Relaxed structures from a DFT study of the gas-phase ligand exchange MoBr4 + BH3 → MoHBr3 + BH2Br

They can include metastable forms and fragments. Learned potentials proposed many of the starting structures.

An intermediate (1 B, 4 Br, 3 H and 1 Mo atoms, triplet), relaxed in ωB97X-D3(BJ):
9
pbc="F F F"
Mo 0.294 -0.074 -0.82
Br 0.664 -1.663 1.31
Br -0.584 1.842 -1.974
Br 2.604 0.349 -1.132
Br -0.705 -1.77 -2.141
B -0.421 0.052 1.288
H -1.263 -0.09 0.346
H 0.362 0.946 0.837
H -0.95 0.407 2.288

An intermediate (1 B, 4 Br, 3 H and 1 Mo atoms, triplet), relaxed in ωB97X-V:
9
pbc="F F F"
Mo 0.293 -0.069 -0.83
Br 0.657 -1.676 1.372
Br -0.598 1.867 -1.965
Br 2.618 0.355 -1.141
Br -0.717 -1.771 -2.158
B -0.414 0.042 1.29
H -1.25 -0.109 0.336
H 0.37 0.936 0.823
H -0.959 0.426 2.273
